Relaxed structures: Fm-3m K2Se(110) on F-43m GaP(110)

1 cell of K2Se(110) on 2 of GaP(110), with [1-10] along [001]; the film is strained by +0.7% and +0.7% in the plane and −0.5% along its normal. The learned potential PET-MAD placed the film on the substrate, for up to three pairs of terminations. DFT then relaxed up to 6 Å on each side of the interface, with the rest of the substrate held and the rest of the film rigid, and the same atoms of each slab alone.

The interface (20 Ga, 14 K, 20 P and 7 Se atoms), relaxed in r2SCAN+rVV10:
61
Lattice="0 5.4344 0 -7.6854 0 0 0 0 50.4" pbc="T T F"
P -3.849 1.202 7.308
P -0.006 1.202 7.308
Ga -5.77 2.338 7.908
Ga -1.927 2.338 7.908
Ga -3.843 0.001 9.357
Ga -0.001 0.001 9.357
P -5.766 4.078 9.443
P -1.924 4.078 9.443
P -3.843 1.336 11.334
P -0.001 1.336 11.334
Ga -5.763 2.704 11.372
Ga -1.92 2.704 11.372
Ga -3.843 0 13.27
Ga 0 0 13.27
P -5.764 4.076 13.27
P -1.921 4.076 13.27
P -3.843 1.359 15.192
P 0 1.359 15.192
Ga -5.764 2.717 15.192
Ga -1.921 2.717 15.192
Ga -3.843 0 17.113
Ga 0 0 17.113
P -5.764 4.076 17.113
P -1.921 4.076 17.113
P -3.843 1.359 19.034
P 0 1.359 19.034
Ga -5.764 2.717 19.034
Ga -1.921 2.717 19.034
Ga -7.684 5.409 20.921
Ga -3.848 0.013 20.981
P -5.753 4.064 20.964
P -1.935 4.071 20.951
P -7.684 1.404 22.82
Ga -5.721 2.728 22.919
Ga -1.959 2.726 22.892
P -3.843 1.333 22.952
Ga -0.034 5.038 24.244
P -5.798 3.996 24.907
P -1.931 3.956 24.882
Ga -3.821 5.352 24.866
K -0.359 1.993 26.662
Se -3.468 0.734 27.165
K -4.702 3.397 27.699
K -1.534 0.208 29.674
Se -7.269 3.003 29.792
K -5.475 0.367 29.87
Se -3.429 0.262 32.436
K -5.35 2.98 32.436
K -1.507 2.98 32.436
K -5.35 0.262 35.122
K -1.507 0.262 35.122
Se -7.271 2.98 35.122
Se -3.429 0.262 37.808
K -5.35 2.98 37.808
K -1.507 2.98 37.808
K -5.377 0.265 40.435
K -1.484 0.266 40.442
Se -7.275 2.984 40.558
Se -3.437 0.27 42.995
K -5.205 2.99 43.137
K -1.673 2.986 43.128

The strained slab of Fm-3m K2Se(110) alone (14 K and 7 Se atoms), relaxed in r2SCAN+rVV10:
21
Lattice="0 5.4344 0 -7.6854 0 0 0 0 30.24" pbc="T T F"
K -5.205 2.99 7.123
K -1.675 2.988 7.109
Se -3.437 0.271 7.252
Se -7.281 2.98 9.688
K -5.392 0.263 9.804
K -1.49 0.266 9.8
Se -3.442 0.26 12.431
K -5.363 2.977 12.431
K -1.52 2.977 12.431
K -5.363 0.26 15.117
K -1.52 0.26 15.117
Se -7.284 2.977 15.117
Se -3.442 0.26 17.802
K -5.363 2.977 17.802
K -1.52 2.977 17.802
K -5.39 0.262 20.43
K -1.498 0.263 20.436
Se -7.288 2.981 20.552
Se -3.45 0.267 22.989
K -5.218 2.987 23.131
K -1.685 2.983 23.123
